Relaxed point defects in ScBO3 (C2/c)

Each is one defect in a periodic cell, named by the atoms that it adds and removes. Nearby atoms may have rearranged, and its site needn't be the most stable one. Unless it was free, the lattice is the bulk crystal's, which may come from another functional.

One O vacancy (B24O71Sc24), relaxed in r2SCAN:
119
Lattice="-3.5141 6.2251 8.4853 7.0282 0 -16.9707 -7.2391 0 -8.5102" pbc="T T T"
B 0.242 0.304 -23.41
O 0.885 0.765 -22.228
Sc -1.009 1.572 -21.231
O -1.606 1.173 -19.067
B -2.83 2.038 -19.107
O -2.802 2.768 -17.877
O 0.623 2.534 -17.726
Sc 2.531 1.525 -16.978
Sc -2.819 4.656 -17.004
Sc -1.099 1.703 -16.95
O -2.683 0.59 -16.21
O 0.735 0.355 -16.105
O 4.138 0.577 -16.043
O -1.22 3.745 -16.035
B -3.248 0.273 -14.916
O 6.111 0.913 -14.856
B 0.763 1.05 -14.865
O 1.98 1.913 -14.891
B 2.113 3.4 -14.907
B -4.594 4.168 -14.882
O -3.375 5.044 -14.858
B 4.784 0.256 -14.8
O -0.453 1.92 -14.847
B -0.577 3.4 -14.797
O 0.768 4.065 -14.826
O -2.651 0.678 -13.687
O -4.535 3.441 -13.656
O 2.79 3.695 -13.684
O 0.774 0.367 -13.613
O 4.215 0.58 -13.511
O -1.148 3.708 -13.512
Sc -1.015 1.478 -12.759
Sc -4.549 1.577 -12.779
Sc 2.62 1.668 -12.749
Sc -2.875 4.531 -12.726
Sc 0.713 4.825 -12.732
O 0.942 2.572 -11.968
O -4.456 5.633 -11.963
O -1.013 5.869 -11.862
O -3.002 2.525 -11.802
O 4.395 2.732 -11.848
O -5.166 1.215 -10.664
O -0.986 2.223 -10.685
B 0.362 2.869 -10.685
O 3.168 1.208 -10.594
B -2.332 2.852 -10.578
O -2.215 4.335 -10.603
O 0.237 4.345 -10.608
B -1.001 5.185 -10.622
B -5.023 5.912 -10.648
O 0.953 2.455 -9.441
O -6.404 2.768 -9.429
O -4.43 5.437 -9.426
O -0.985 5.888 -9.377
O -2.852 2.513 -9.284
O 2.452 5.67 -9.309
Sc -4.585 1.578 -8.549
Sc -0.867 1.591 -8.544
Sc 2.561 1.593 -8.485
Sc -6.246 4.584 -8.492
Sc -2.757 4.727 -8.495
Sc 0.796 4.769 -8.474
O -6.268 0.599 -7.765
O -0.835 3.744 -7.718
O 0.669 0.614 -7.576
O 2.624 3.501 -7.634
O -3.181 0.454 -7.502
O -4.769 3.408 -7.506
O -1.59 1.9 -6.48
O 2.631 0.901 -6.382
B -1.431 3.377 -6.448
O -2.781 3.996 -6.396
B -8.092 4.161 -6.371
O -6.86 5.007 -6.393
B 1.282 0.267 -6.333
B -2.967 1.281 -6.342
B -4.015 3.122 -6.298
O 1.406 4.995 -6.326
O -0.797 3.692 -5.202
O -2.867 0.531 -5.098
O 0.704 0.607 -5.051
O -8.056 3.456 -5.136
O -4.65 3.547 -5.033
Sc -4.529 1.544 -4.256
Sc -0.953 1.642 -4.293
Sc -6.341 4.541 -4.238
Sc 0.754 4.647 -4.234
Sc -2.737 4.728 -4.224
O -7.989 5.627 -3.506
O -2.566 2.639 -3.401
O 0.833 2.767 -3.404
O -4.543 5.835 -3.389
O -6.517 2.52 -3.274
O -1.105 5.552 -3.297
O -0.386 1.231 -2.161
B 0.841 2.074 -2.162
B -8.567 5.949 -2.217
O -4.507 2.245 -2.116
B -3.173 2.913 -2.125
O -5.773 4.347 -2.094
B -4.575 5.22 -2.088
O 0.866 5.302 -2.13
B -0.473 5.942 -2.071
B -5.866 2.873 -2.047
O -3.328 4.4 -2.025
O -7.972 5.556 -0.984
O -2.539 2.528 -0.896
O -4.688 5.98 -0.878
O -1.015 5.63 -0.766
Sc -0.911 1.605 -0.018
Sc -2.607 4.574 0.042
Sc -6.351 4.842 0.034
O -4.371 3.752 0.777
O -0.912 3.464 0.896
O -2.085 5.008 2.16
Sc -2.704 4.628 4.242
O -4.656 5.618 5.122
O -2.686 5.326 6.319
B -4.026 5.981 6.355
